Relaxed point defects in LaZr3N5 (P2/m)

Each is one defect in a periodic cell, named by the atoms that it adds and removes. Nearby atoms may have rearranged, and its site needn't be the most stable one. Unless it was free, the lattice is the bulk crystal's, which may come from another functional.

N in place of one Zr atom (La12N61Zr35, charge -1), loosely relaxed in r2SCAN:
108
Lattice="-11.1712 0 -0.2439 -5.5856 9.9978 -0.122 1.5655 0 -14.6435" pbc="T T T"
Zr -12.277 4.992 -14.853
Zr -1.138 1.709 -14.666
Zr -3.962 0.143 -14.605
Zr -6.845 8.382 -14.648
Zr -9.41 3.368 -14.336
Zr -3.802 6.638 -14.009
N -11.16 6.75 -13.963
N -5.545 3.504 -13.858
N -5.921 0.034 -13.753
N -11.536 3.347 -13.694
N -5.954 6.729 -13.604
N -8.589 8.42 -13.597
N -3.057 1.634 -13.518
N -8.315 4.818 -13.385
N -13.987 8.158 -13.393
N -0.479 0.029 -13.288
N -8.415 1.916 -13.35
N -2.632 5.286 -13.058
La -9.56 0.049 -12.484
La -6.872 3.098 -11.993
La -7.97 6.595 -12.041
La -12.415 6.957 -12.039
La -2.364 3.39 -11.918
La -2.264 0.055 -11.782
N -15.028 9.985 -10.057
N -12.224 5.006 -10.036
N -6.692 8.341 -9.952
N -9.377 3.304 -9.911
N -6.646 4.971 -9.946
N -9.4 6.646 -9.901
N -12.183 8.27 -9.915
N -9.371 9.984 -9.862
N -1.102 1.633 -9.828
N -6.601 1.714 -9.844
N -3.802 3.323 -9.775
N -3.792 6.672 -9.769
Zr -11.305 3.306 -9.144
Zr -14.123 8.342 -9.078
Zr -11.325 9.994 -9.129
Zr -8.534 1.639 -8.979
Zr -5.724 6.668 -9.022
Zr -5.69 3.355 -8.85
Zr -8.527 4.954 -8.937
Zr -11.275 6.617 -8.937
Zr -8.548 8.293 -8.864
Zr -5.752 9.984 -8.934
Zr -2.944 5.026 -8.81
Zr -2.965 1.683 -8.725
N -13.204 9.98 -7.663
N -10.401 1.656 -7.588
N -10.385 4.958 -7.555
N -13.191 6.62 -7.615
N -7.603 3.339 -7.516
N -7.606 6.648 -7.504
N -10.37 8.281 -7.522
N -4.815 8.31 -7.459
N -7.6 9.976 -7.501
N -4.792 1.66 -7.422
N -2.024 3.297 -7.371
N -4.808 4.999 -7.438
Zr -9.513 3.302 -6.189
Zr -12.265 4.975 -6.207
Zr -12.262 8.271 -6.231
Zr -15.072 9.961 -6.156
Zr -6.674 1.648 -6.146
Zr -6.675 4.958 -6.089
Zr -6.665 8.311 -6.111
Zr -9.505 9.952 -6.129
Zr -1.073 1.633 -5.986
Zr -9.482 6.637 -5.961
Zr -3.929 6.633 -6.04
Zr -3.902 3.294 -5.836
N -11.396 9.97 -5.302
N -8.561 1.648 -5.151
N -11.374 3.305 -5.247
N -11.431 6.632 -5.232
N -14.145 8.281 -5.22
N -5.848 3.289 -5.126
N -5.807 6.639 -5.107
N -8.542 8.32 -5.073
N -5.841 9.969 -5.119
N -8.543 4.943 -5.04
N -2.98 5.001 -4.951
N -2.961 1.602 -4.941
La -12.698 9.975 -3.152
La -8.219 3.199 -3.084
La -13.827 6.641 -3.128
La -2.377 0.082 -2.961
La -12.653 3.406 -3.022
La -7.188 6.594 -2.958
N -6.806 4.667 -1.826
N -12.286 8.183 -1.764
N -12.261 5.256 -1.682
N -8.922 0.023 -1.554
N -1.237 1.554 -1.548
N -6.535 1.663 -1.463
N -6.304 8.634 -1.526
N -8.982 6.777 -1.437
N -9.291 9.981 -1.251
N -9.497 3.387 -1.199
N -3.504 3.434 -1.215
N -4 6.663 -0.981
N -5.944 9.569 -0.944
Zr -11.217 6.783 -0.77
Zr -5.618 3.321 -0.702
Zr -13.967 8.474 -0.324
Zr -8.407 1.515 -0.235
Zr -8.29 5.033 -0.205

N in place of one Zr atom (La12N61Zr35, charge -3), loosely relaxed in r2SCAN:
108
Lattice="-11.1712 0 -0.2439 -5.5856 9.9978 -0.122 1.5655 0 -14.6435" pbc="T T T"
Zr -9.587 3.258 -14.643
Zr -3.999 6.733 -14.526
Zr -9.663 9.993 -14.352
N -5.113 9.987 -14.395
N -11.412 6.607 -13.908
N -5.825 3.393 -13.785
N -8.69 5.022 -13.747
N -11.685 9.994 -13.734
N -3.107 4.97 -13.64
N -6.098 6.662 -13.635
N -0.516 3.347 -13.52
N -14.085 7.981 -13.534
N -8.496 2.017 -13.41
N -8.634 8.42 -13.406
N -5.853 9.996 -13.367
N -3.031 1.566 -13.275
La -14.73 9.996 -12.629
La -7.991 6.565 -12.149
La -12.694 6.805 -12.091
La -7.115 3.201 -11.967
La -2.408 3.433 -12.025
La -7.638 9.99 -11.792
N -12.236 5.013 -10.057
N -12.21 8.279 -10.02
N -9.419 0.003 -9.928
N -6.625 1.727 -9.898
N -9.367 3.329 -9.928
N -6.651 4.991 -9.935
N -9.387 6.665 -9.899
N -6.68 8.363 -9.915
N -3.76 0.003 -9.76
N -1.095 1.641 -9.796
N -3.803 3.34 -9.776
N -3.782 6.678 -9.804
Zr -11.309 3.324 -9.153
Zr -5.727 0.004 -9.071
Zr -14.115 8.335 -9.081
Zr -8.532 1.673 -8.96
Zr -11.276 6.648 -8.999
Zr -5.724 6.68 -9.029
Zr -5.692 3.359 -8.876
Zr -8.53 4.98 -8.933
Zr -8.544 8.3 -8.862
Zr -0.127 0.004 -8.76
Zr -2.943 5.028 -8.812
Zr -2.959 1.706 -8.742
N -13.188 6.65 -7.654
N -7.588 0.001 -7.554
N -10.409 1.659 -7.597
N -10.403 4.992 -7.589
N -10.39 8.306 -7.586
N -4.805 1.692 -7.464
N -7.604 3.35 -7.533
N -4.817 5.008 -7.466
N -7.604 6.664 -7.52
N -4.823 8.341 -7.475
N -2.019 3.336 -7.399
N -2.004 0.002 -7.337
Zr -12.24 8.338 -6.268
Zr -9.504 3.341 -6.151
Zr -12.262 5.013 -6.237
Zr -15.033 9.996 -6.162
Zr -6.655 1.655 -6.146
Zr -6.677 4.981 -6.113
Zr -6.656 8.344 -6.06
Zr -3.831 -0.001 -5.966
Zr -9.49 6.659 -6.041
Zr -3.917 6.655 -6.026
Zr -1.071 1.65 -5.939
Zr -3.905 3.336 -5.916
N -11.407 3.336 -5.261
N -11.43 6.693 -5.25
N -14.149 8.287 -5.315
N -11.359 9.996 -5.293
N -8.565 1.71 -5.194
N -5.846 3.301 -5.129
N -8.555 4.968 -5.115
N -5.822 6.66 -5.14
N -8.572 8.304 -5.125
N -2.985 1.691 -5
N -2.967 5.027 -4.993
N -0.178 0 -4.931
La -13.439 6.998 -3.178
La -7.868 2.993 -3.052
La -7.428 6.619 -3.039
La -1.829 3.378 -2.913
La -5.319 0.008 -2.698
La -5.633 9.993 -2.147
N -12.325 5.253 -1.769
N -6.744 4.751 -1.642
N -12.097 8.333 -1.504
N -9.155 0.005 -1.419
N -6.518 1.671 -1.386
N -9.229 6.719 -1.446
N -6.614 7.957 -1.424
N -1.033 2.025 -1.288
N -9.389 3.271 -1.337
N -3.644 3.282 -1.329
N -3.796 6.738 -1.216
N -3.874 0 -0.976
Zr -11.277 6.604 -0.559
Zr -5.694 3.403 -0.444
Zr -8.444 4.972 -0.275
Zr -8.405 8.253 -0.298
Zr -14.01 8.437 -0.324
Zr -8.415 1.557 -0.193
Zr -2.833 1.753 -0.181
Zr -2.85 5.028 -0.156

N in place of one Zr atom (La12N61Zr35, charge -5), loosely relaxed in r2SCAN:
108
Lattice="-11.1712 0 -0.2439 -5.5856 9.9978 -0.122 1.5655 0 -14.6435" pbc="T T T"
Zr -12.366 4.985 -14.944
Zr -12.388 8.407 -14.888
Zr -9.546 3.275 -14.821
Zr -6.801 5.032 -14.815
Zr -6.747 8.419 -14.802
Zr -3.963 0.011 -14.746
Zr -1.192 1.61 -14.686
Zr -3.958 6.727 -14.646
N -11.414 6.698 -13.871
N -5.898 0.035 -13.782
N -5.898 3.316 -13.698
N -11.558 3.412 -13.719
N -8.703 8.335 -13.653
N -8.583 1.888 -13.574
N -8.599 5.005 -13.607
N -6.011 6.673 -13.588
N -3.128 1.704 -13.506
N -2.999 4.986 -13.469
N -13.977 8.026 -13.472
N -0.699 0.139 -13.127
La -15.266 9.889 -12.919
La -7.825 6.636 -12.108
La -12.848 6.743 -12.092
La -7.415 3.127 -12.014
La -2.148 3.334 -11.973
La -2.556 0.005 -11.882
N -9.454 0.005 -9.971
N -12.24 4.989 -10.002
N -12.216 8.273 -9.981
N -6.643 1.722 -9.878
N -9.387 3.327 -9.906
N -6.671 5 -9.927
N -9.388 6.669 -9.876
N -6.704 8.336 -9.92
N -1.114 1.673 -9.776
N -3.792 3.33 -9.755
N -3.798 6.668 -9.785
N -3.816 0.002 -9.692
Zr -11.317 3.315 -9.083
Zr -14.147 8.349 -9.109
Zr -5.771 0.003 -9.027
Zr -8.565 1.648 -8.967
Zr -11.297 6.647 -9.01
Zr -5.734 6.678 -8.997
Zr -0.181 0 -8.855
Zr -5.714 3.355 -8.928
Zr -8.546 4.977 -8.914
Zr -2.958 5.017 -8.787
Zr -8.562 8.31 -8.842
Zr -2.978 1.69 -8.719
N -7.613 0.006 -7.564
N -10.394 1.66 -7.576
N -10.393 4.974 -7.551
N -13.195 6.656 -7.627
N -10.396 8.288 -7.553
N -7.611 3.344 -7.51
N -7.6 6.66 -7.508
N -4.811 8.34 -7.468
N -7.601 9.996 -7.454
N -4.815 1.712 -7.437
N -2.017 3.336 -7.369
N -4.814 5.024 -7.45
Zr -12.237 8.309 -6.276
Zr -6.649 1.692 -6.161
Zr -12.251 4.981 -6.202
Zr -9.438 0.004 -6.079
Zr -9.482 3.325 -6.063
Zr -6.662 5.021 -6.105
Zr -9.497 6.649 -6.06
Zr -6.645 8.352 -6.067
Zr -1.064 1.648 -5.95
Zr -3.901 6.68 -5.978
Zr -3.908 3.348 -5.936
Zr -3.847 0 -5.845
N -5.807 0.002 -5.19
N -11.403 3.312 -5.227
N -11.427 6.673 -5.247
N -14.118 8.328 -5.243
N -8.527 1.666 -5.104
N -5.84 3.331 -5.13
N -8.546 4.986 -5.089
N -5.813 6.676 -5.128
N -8.553 8.278 -5.133
N -0.164 0.004 -4.959
N -2.968 1.722 -5.003
N -2.968 5.024 -4.97
La -13.331 6.708 -3.095
La -6.963 0.021 -2.972
La -7.612 3.365 -2.956
La -7.672 6.802 -3.011
La -2.075 3.193 -2.86
La -11.003 0.141 -2.475
N -8.884 0.036 -1.674
N -12.234 5.147 -1.656
N -6.596 8.087 -1.576
N -12.06 8.303 -1.553
N -6.476 1.74 -1.423
N -9.277 3.352 -1.376
N -6.586 4.913 -1.436
N -0.988 1.953 -1.292
N -9.211 6.677 -1.339
N -3.64 3.35 -1.207
N -3.73 6.738 -1.198
N -3.649 0.033 -1.091
N -6.138 8.816 -0.476
Zr -11.177 6.681 -0.42
Zr -8.344 1.593 -0.183
Zr -5.59 3.391 -0.197

N in place of one Zr atom (La12N61Zr35, charge -2, atomic moments summing to 0.6 μB), loosely relaxed in r2SCAN:
108
Lattice="-11.1712 0 -0.2439 -5.5856 9.9978 -0.122 1.5655 0 -14.6435" pbc="T T T"
Zr -9.604 3.227 -14.612
Zr -4.016 6.765 -14.497
Zr -9.652 9.993 -14.303
N -4.885 9.996 -14.246
N -11.423 6.604 -13.943
N -5.838 3.394 -13.818
N -8.72 5.004 -13.768
N -3.134 4.992 -13.654
N -6.138 6.642 -13.654
N -11.752 9.995 -13.685
N -0.551 3.363 -13.539
N -14.078 7.994 -13.523
N -8.488 2.007 -13.397
N -8.6 8.464 -13.355
N -0.015 0.007 -13.17
N -3.005 1.532 -13.232
La -8.653 0 -12.296
La -8.045 6.561 -12.153
La -12.681 6.738 -12.1
La -7.1 3.269 -11.974
La -2.457 3.438 -12.03
La -7.592 9.996 -11.752
N -12.242 5.011 -10.065
N -12.231 8.288 -10.058
N -9.416 0.002 -9.901
N -6.646 1.716 -9.936
N -9.369 3.332 -9.928
N -6.658 4.992 -9.941
N -9.397 6.666 -9.903
N -6.685 8.371 -9.918
N -3.753 0.002 -9.775
N -1.099 1.632 -9.799
N -3.812 3.338 -9.781
N -3.784 6.672 -9.806
Zr -11.314 3.323 -9.161
Zr -5.726 0.004 -9.09
Zr -14.119 8.325 -9.07
Zr -11.283 6.653 -9.007
Zr -5.729 6.682 -9.039
Zr -8.533 1.68 -8.95
Zr -5.698 3.353 -8.883
Zr -8.537 4.985 -8.931
Zr -8.55 8.3 -8.86
Zr -2.95 5.021 -8.811
Zr -0.117 0.004 -8.741
Zr -2.965 1.706 -8.74
N -13.193 6.65 -7.661
N -7.579 0 -7.555
N -10.413 1.661 -7.6
N -10.413 4.996 -7.596
N -10.403 8.307 -7.596
N -4.818 1.689 -7.475
N -7.609 3.347 -7.538
N -4.827 5.002 -7.473
N -7.611 6.664 -7.522
N -4.827 8.336 -7.478
N -2.025 3.334 -7.4
N -2.009 0.001 -7.337
Zr -12.242 8.345 -6.266
Zr -9.515 3.339 -6.156
Zr -12.267 5.014 -6.239
Zr -15.036 9.995 -6.169
Zr -6.656 1.646 -6.145
Zr -6.681 4.977 -6.115
Zr -6.659 8.345 -6.068
Zr -9.417 9.995 -6.079
Zr -9.497 6.655 -6.034
Zr -3.928 6.653 -6.033
Zr -1.075 1.646 -5.945
Zr -3.911 3.339 -5.911
N -11.414 3.334 -5.261
N -11.442 6.694 -5.252
N -14.159 8.284 -5.323
N -11.357 9.995 -5.281
N -8.573 1.709 -5.202
N -5.856 3.297 -5.131
N -8.559 4.963 -5.11
N -5.828 6.66 -5.14
N -8.571 8.3 -5.124
N -5.765 9.996 -5.064
N -2.986 1.693 -4.999
N -2.972 5.03 -4.987
La -13.487 7.02 -3.201
La -7.91 2.978 -3.077
La -7.383 6.637 -3.042
La -1.792 3.361 -2.918
La -5.324 0.011 -2.669
La -5.568 9.996 -2.232
N -12.371 5.26 -1.813
N -6.786 4.747 -1.682
N -9.113 0.005 -1.462
N -9.25 6.712 -1.464
N -12.104 8.33 -1.494
N -6.526 1.678 -1.382
N -6.652 8.037 -1.396
N -1.068 1.956 -1.27
N -9.433 3.245 -1.34
N -3.665 3.289 -1.344
N -3.842 6.763 -1.219
N -9.456 9.996 -1.046
Zr -11.32 6.573 -0.606
Zr -5.736 3.429 -0.486
Zr -8.478 4.959 -0.306
Zr -8.45 8.191 -0.321
Zr -14.014 8.435 -0.346
Zr -8.42 1.565 -0.218
Zr -2.873 1.806 -0.202
Zr -2.89 5.04 -0.19

N in place of one Zr atom (La12N61Zr35, charge -4, atomic moments summing to 0.7 μB), loosely relaxed in r2SCAN:
108
Lattice="-11.1712 0 -0.2439 -5.5856 9.9978 -0.122 1.5655 0 -14.6435" pbc="T T T"
Zr -12.367 8.402 -14.928
Zr -9.537 3.247 -14.778
Zr -1.194 1.624 -14.691
Zr -1.217 4.957 -14.699
Zr -6.785 8.407 -14.737
Zr -3.956 0.026 -14.612
Zr -3.931 6.697 -14.482
N -11.36 6.677 -13.903
N -5.965 0 -13.755
N -5.879 3.32 -13.729
N -11.619 3.387 -13.711
N -8.629 4.966 -13.679
N -6.053 6.652 -13.585
N -8.667 8.373 -13.569
N -3.136 1.678 -13.485
N -8.566 1.883 -13.544
N -3.021 5.01 -13.469
N -13.985 7.978 -13.466
N -0.643 0.11 -13.176
La -15.226 9.898 -12.887
La -7.981 6.583 -12.132
La -12.695 6.801 -12.074
La -7.334 3.115 -12.002
La -2.28 3.37 -11.979
La -2.399 0.011 -11.794
N -9.45 0.01 -9.978
N -12.239 5.004 -10.02
N -12.204 8.28 -9.977
N -6.636 1.728 -9.88
N -9.381 3.334 -9.919
N -6.674 4.998 -9.937
N -9.395 6.671 -9.88
N -6.708 8.358 -9.931
N -1.116 1.663 -9.786
N -3.795 3.336 -9.756
N -3.793 6.677 -9.8
N -3.805 0.008 -9.69
Zr -11.319 3.319 -9.112
Zr -14.14 8.355 -9.118
Zr -5.761 0.012 -9.025
Zr -8.56 1.655 -8.976
Zr -11.292 6.65 -8.985
Zr -5.737 6.684 -9.03
Zr -5.711 3.363 -8.916
Zr -8.542 4.978 -8.912
Zr -0.169 0.004 -8.835
Zr -2.955 5.029 -8.798
Zr -8.561 8.311 -8.835
Zr -2.978 1.698 -8.709
N -7.609 0.013 -7.564
N -10.392 1.667 -7.586
N -13.194 6.658 -7.633
N -7.613 3.352 -7.512
N -10.394 4.978 -7.549
N -4.816 5.031 -7.457
N -7.598 6.665 -7.51
N -10.392 8.288 -7.546
N -4.81 8.346 -7.477
N -4.815 1.717 -7.436
N -2.013 3.341 -7.376
N -2.014 0 -7.325
Zr -12.239 8.312 -6.268
Zr -6.651 1.691 -6.158
Zr -12.255 4.986 -6.197
Zr -9.431 0.007 -6.081
Zr -9.49 3.331 -6.085
Zr -6.665 5.024 -6.1
Zr -6.643 8.358 -6.07
Zr -1.064 1.654 -5.954
Zr -9.5 6.656 -6.039
Zr -3.909 6.682 -6.012
Zr -3.913 3.349 -5.93
Zr -3.84 0.001 -5.84
N -14.126 8.321 -5.254
N -5.799 0.006 -5.192
N -11.402 3.314 -5.224
N -11.433 6.678 -5.24
N -8.537 1.678 -5.109
N -5.846 3.33 -5.127
N -8.541 4.988 -5.07
N -5.81 6.681 -5.124
N -8.544 8.278 -5.114
N -0.159 0.01 -4.959
N -2.965 1.727 -4.999
N -2.976 5.031 -4.975
La -13.491 6.722 -3.131
La -7.717 3.321 -3.003
La -7.606 6.833 -3.005
La -6.794 0 -2.924
La -2.045 3.206 -2.868
La -10.914 0.239 -2.523
N -8.82 0.012 -1.703
N -12.285 5.154 -1.701
N -12.104 8.237 -1.576
N -6.639 4.871 -1.506
N -6.5 8.186 -1.525
N -6.48 1.748 -1.392
N -9.331 3.284 -1.375
N -9.182 6.697 -1.366
N -1.012 1.932 -1.29
N -3.639 3.341 -1.22
N -3.811 6.725 -1.162
N -9.306 9.987 -1.175
Zr -11.211 6.616 -0.546
N -6.107 8.909 -0.467
Zr -5.624 3.37 -0.292
Zr -8.346 1.58 -0.19
Zr -8.368 5.035 -0.193

La in place of one N atom (La13N59Zr36, charge +4), relaxed in r2SCAN:
108
Lattice="-11.1712 0 -0.2439 -5.5856 9.9978 -0.122 1.5655 0 -14.6435" pbc="T T T"
Zr -12.331 4.995 -14.942
Zr -12.296 8.365 -14.897
Zr -6.606 1.65 -14.799
Zr -6.656 5.101 -14.781
Zr -3.854 0.055 -14.661
Zr -6.69 8.285 -14.749
Zr -3.831 6.776 -14.306
N -11.199 6.652 -13.893
N -11.287 3.312 -13.824
N -5.941 0.029 -13.584
N -5.633 3.36 -13.64
N -8.475 4.874 -13.593
N -8.589 8.413 -13.646
N 0.016 0.277 -13.498
N -2.957 1.539 -13.467
N -2.929 5.048 -13.495
N -5.983 6.681 -13.532
N -13.894 8.073 -13.459
La -10.604 1.963 -12.083
La -3.788 3.343 -12.127
La -8.197 6.672 -12.098
La -12.644 6.38 -12.04
La -13.124 9.794 -12.009
La -7.802 9.981 -11.869
La -7.294 3.47 -11.848
N -12.242 8.327 -10.085
N -9.407 0.028 -9.978
N -6.639 1.686 -9.951
N -9.419 3.305 -10.007
N -6.684 4.918 -9.976
N -12.22 5.035 -9.963
N -6.714 8.339 -9.967
N -1.05 1.624 -9.879
N -9.418 6.657 -9.895
N -3.772 0.015 -9.807
N -3.787 6.623 -9.808
N -3.853 3.32 -9.716
Zr -5.737 6.651 -9.089
Zr -14.152 8.305 -9.052
Zr -11.349 3.359 -9.044
Zr -11.3 6.681 -8.97
Zr -5.713 0.005 -8.948
Zr -8.555 1.644 -8.92
Zr -8.57 4.988 -8.892
Zr -8.546 8.303 -8.858
Zr -5.721 9.951 -8.935
Zr -2.941 1.676 -8.755
Zr -5.733 3.309 -8.812
Zr -2.968 4.998 -8.772
N -13.212 9.992 -7.651
N -10.397 1.654 -7.564
N -10.407 4.96 -7.56
N -13.216 6.675 -7.633
N -10.414 8.347 -7.562
N -7.636 3.325 -7.52
N -7.638 6.643 -7.533
N -4.826 8.314 -7.496
N -7.616 9.988 -7.518
N -4.823 1.646 -7.43
N -2.022 3.301 -7.4
N -4.823 4.984 -7.433
Zr -9.541 3.306 -6.157
Zr -12.269 4.997 -6.236
Zr -12.284 8.314 -6.24
Zr -6.699 1.664 -6.101
Zr -6.694 4.986 -6.12
Zr -6.688 8.323 -6.144
Zr -15.094 9.985 -6.118
Zr -9.538 9.987 -6.124
Zr -1.096 1.618 -5.998
Zr -3.944 6.645 -6.036
Zr -9.502 6.65 -5.921
Zr -3.936 3.318 -5.838
N -11.425 3.316 -5.257
N -11.466 6.652 -5.219
N -14.151 8.293 -5.177
N -11.429 9.989 -5.239
N -8.568 1.664 -5.056
N -5.882 3.325 -5.094
N -8.568 4.946 -5.073
N -5.822 6.656 -5.149
N -8.558 8.349 -5.085
N -5.866 9.958 -5.118
N -2.966 1.632 -4.92
N -2.977 5.009 -4.937
La -13.538 6.668 -3.243
La -8.074 3.404 -3.142
La -7.996 9.916 -3.12
La -7.266 0.034 -3.017
La -1.653 3.322 -2.948
La -6.864 6.715 -2.894
N -6.609 4.817 -1.601
N -12.027 5.069 -1.594
N -12.139 8.293 -1.64
N -1.056 1.525 -1.538
N -6.517 1.669 -1.418
N -8.953 6.731 -1.373
N -9.088 0.068 -1.308
N -3.477 3.391 -1.293
N -6.439 8.398 -1.294
N -9.252 3.233 -1.195
N -3.662 0.014 -1.113
N -3.738 6.692 -1.111
Zr -11.161 0.103 -0.712
Zr -5.496 3.383 -0.697
Zr -11.122 6.805 -0.652
Zr -11.053 3.663 -0.312
Zr -2.704 1.718 -0.067

La in place of one N atom (La13N59Zr36, charge +5, atomic moments summing to 0.4 μB), loosely relaxed in r2SCAN:
108
Lattice="-11.1712 0 -0.2439 -5.5856 9.9978 -0.122 1.5655 0 -14.6435" pbc="T T T"
Zr -12.357 8.325 -14.878
Zr -6.609 1.635 -14.784
Zr -6.724 5.07 -14.774
Zr -6.778 8.153 -14.813
Zr -1.16 1.651 -14.659
Zr -9.455 9.983 -14.667
Zr -1.225 4.947 -14.617
Zr -3.917 6.731 -14.483
N -11.317 3.294 -13.815
N -11.326 6.608 -13.844
N -8.609 4.871 -13.651
N -5.903 6.636 -13.695
N -8.686 8.251 -13.719
N -11.511 9.976 -13.691
N -5.726 3.315 -13.608
N -3.092 4.918 -13.541
N -14.04 8.092 -13.539
N 0.042 0.262 -13.401
N -2.87 1.316 -13.322
La -9.674 6.577 -12.282
La -10.589 2.065 -12.05
La -3.896 2.966 -12.106
La -13.374 6.351 -11.965
La -13.082 9.855 -12.001
La -7.431 9.563 -11.934
La -7.319 3.812 -11.844
N -12.208 8.361 -10.117
N -9.326 0.078 -9.965
N -6.568 1.73 -9.985
N -9.351 3.379 -10.031
N -12.175 5.1 -10.014
N -3.693 0.022 -9.854
N -0.941 1.664 -9.851
N -6.596 4.955 -9.87
N -6.595 8.409 -9.869
N -9.381 6.7 -9.846
N -3.718 6.666 -9.792
N -3.773 3.36 -9.729
Zr -5.683 6.693 -9.075
Zr -5.629 0.046 -8.964
Zr -11.288 3.432 -9.031
Zr -11.293 6.726 -8.987
Zr -14.088 8.383 -9.004
Zr -8.478 1.713 -8.923
Zr -8.498 5.066 -8.853
Zr -8.482 8.344 -8.868
Zr -0.054 0.024 -8.761
Zr -2.854 1.673 -8.816
Zr -5.665 3.334 -8.818
Zr -2.914 4.995 -8.715
N -10.326 1.717 -7.558
N -10.353 4.99 -7.559
N -13.152 6.717 -7.621
N -10.358 8.405 -7.569
N -7.556 0.032 -7.54
N -4.753 1.657 -7.454
N -7.572 3.349 -7.51
N -7.571 6.675 -7.533
N -4.741 8.355 -7.46
N -1.964 0.041 -7.392
N -1.948 3.349 -7.417
N -4.742 5.007 -7.417
Zr -9.491 3.331 -6.154
Zr -12.204 5.03 -6.198
Zr -12.212 8.339 -6.218
Zr -6.641 1.684 -6.096
Zr -6.632 4.994 -6.106
Zr -6.624 8.364 -6.131
Zr -9.451 0.013 -5.98
Zr -3.894 0.02 -6.014
Zr -1.042 1.655 -5.981
Zr -3.886 6.682 -6.041
Zr -3.882 3.344 -5.868
Zr -9.441 6.682 -5.938
N -11.366 3.348 -5.225
N -11.39 6.686 -5.222
N -14.09 8.327 -5.176
N -5.776 0.025 -5.1
N -8.507 1.694 -5.058
N -5.813 3.345 -5.104
N -8.501 4.991 -5.059
N -5.764 6.686 -5.143
N -8.494 8.372 -5.086
N -0.219 0.001 -4.995
N -2.914 1.672 -4.93
N -2.922 5.019 -4.947
La -13.631 6.668 -3.234
La -8.118 3.37 -3.129
La -8 9.939 -3.085
La -7.193 0.028 -2.995
La -6.966 6.677 -2.99
La -1.76 3.292 -2.943
N -12.241 8.216 -1.705
N -6.646 4.842 -1.588
N -12.102 5.018 -1.617
N -1.059 1.515 -1.465
N -6.544 1.673 -1.383
N -9.062 6.657 -1.435
N -6.527 8.376 -1.376
N -9.141 0.034 -1.251
N -9.281 3.179 -1.195
N -3.522 3.329 -1.244
N -9.285 9.982 -1.222
N -3.746 6.631 -1.117
Zr -11.133 6.751 -0.829
Zr -5.527 3.421 -0.683
Zr -0.021 0.02 -0.435
Zr -11.123 3.606 -0.381

La in place of one Zr atom (La13N60Zr35, charge -1), loosely relaxed in r2SCAN:
108
Lattice="-11.1712 0 -0.2439 -5.5856 9.9978 -0.122 1.5655 0 -14.6435" pbc="T T T"
Zr -1.305 1.637 -14.663
Zr -9.679 9.839 -14.487
Zr -4.037 6.436 -14.358
N -11.318 6.42 -13.881
Zr -9.853 3.083 -13.831
N -5.761 3.335 -13.805
N -8.628 4.807 -13.65
N -11.74 9.708 -13.684
N -5.846 9.812 -13.746
N -6.151 6.562 -13.644
N -3.19 8.24 -13.632
N -3.12 1.509 -13.474
N -8.583 8.429 -13.447
N -2.928 5.138 -13.265
N -0.677 3.161 -13.182
N -8.561 1.858 -12.874
La -8.138 6.551 -12.154
La -13.664 9.807 -12.168
La -12.646 6.621 -12.094
La -2.723 3.256 -11.943
La -6.974 3.364 -11.928
La -7.211 9.988 -11.944
N -12.229 5.093 -10.057
N -12.224 8.358 -10.053
N -9.385 0.043 -9.872
N -6.62 1.752 -9.924
N -9.369 3.412 -9.906
N -6.635 5.04 -9.918
N -9.39 6.719 -9.912
N -6.639 8.425 -9.948
N -3.746 0.064 -9.803
N -1.067 1.687 -9.799
N -3.753 6.732 -9.795
N -3.814 3.389 -9.73
Zr -11.304 3.388 -9.166
Zr -5.699 0.058 -9.063
Zr -5.704 6.729 -9.063
Zr -8.532 1.738 -8.955
Zr -11.265 6.725 -8.99
Zr -14.102 8.383 -9.014
Zr -8.531 5.048 -8.919
Zr -8.513 8.381 -8.933
Zr -2.931 1.708 -8.767
Zr -5.687 3.395 -8.842
Zr -2.936 5.079 -8.789
Zr -0.095 0.066 -8.746
N -10.379 1.724 -7.582
N -10.381 5.072 -7.569
N -13.171 6.728 -7.641
N -10.375 8.37 -7.584
N -7.581 0.059 -7.517
N -4.8 1.697 -7.474
N -7.592 3.393 -7.536
N -4.805 5.083 -7.482
N -7.588 6.741 -7.517
N -2.002 0.043 -7.39
N -2.002 3.395 -7.378
N -4.802 8.407 -7.441
Zr -6.648 1.681 -6.169
Zr -12.24 5.042 -6.215
Zr -6.644 5.086 -6.175
Zr -12.247 8.356 -6.24
Zr -3.916 0.038 -6.076
Zr -9.449 3.389 -6.142
Zr -3.916 6.745 -6.052
Zr -6.658 8.419 -6.088
Zr -9.469 0.066 -5.98
Zr -1.071 1.729 -5.969
Zr -9.475 6.714 -5.992
Zr -3.858 3.386 -5.86
N -11.346 3.385 -5.267
N -5.812 3.391 -5.191
N -11.416 6.708 -5.227
N -14.121 8.358 -5.231
N -5.789 0.044 -5.147
N -8.509 1.756 -5.104
N -8.508 5.04 -5.114
N -5.802 6.722 -5.131
N -8.545 8.426 -5.056
N -0.243 0.086 -4.969
N -2.985 1.658 -5.037
N -2.986 5.113 -5.038
La -7.398 3.355 -3.209
La -13.749 6.494 -3.214
La -12.689 9.795 -3.061
La -2.665 0.176 -2.973
La -7.211 6.696 -2.965
La -11.28 3.301 -2.751
N -9.229 3.511 -1.834
N -12.359 5.154 -1.784
N -14.739 9.623 -1.752
N -6.859 8.588 -1.688
N -6.587 1.707 -1.597
N -9.178 6.639 -1.473
N -12.142 8.196 -1.471
N -6.518 4.93 -1.42
N -9.502 9.946 -1.254
N -3.606 3.159 -1.153
N -3.904 6.414 -1.103
N -11.794 1.777 -0.931
Zr -11.294 6.486 -0.661
La -8.725 1.621 -0.368
Zr -5.677 3.143 -0.45
Zr -14.035 8.243 -0.373
Zr -5.766 9.714 -0.416
Zr -8.439 4.982 -0.328
Zr -8.497 8.242 -0.219
Zr -2.855 4.853 -0.114
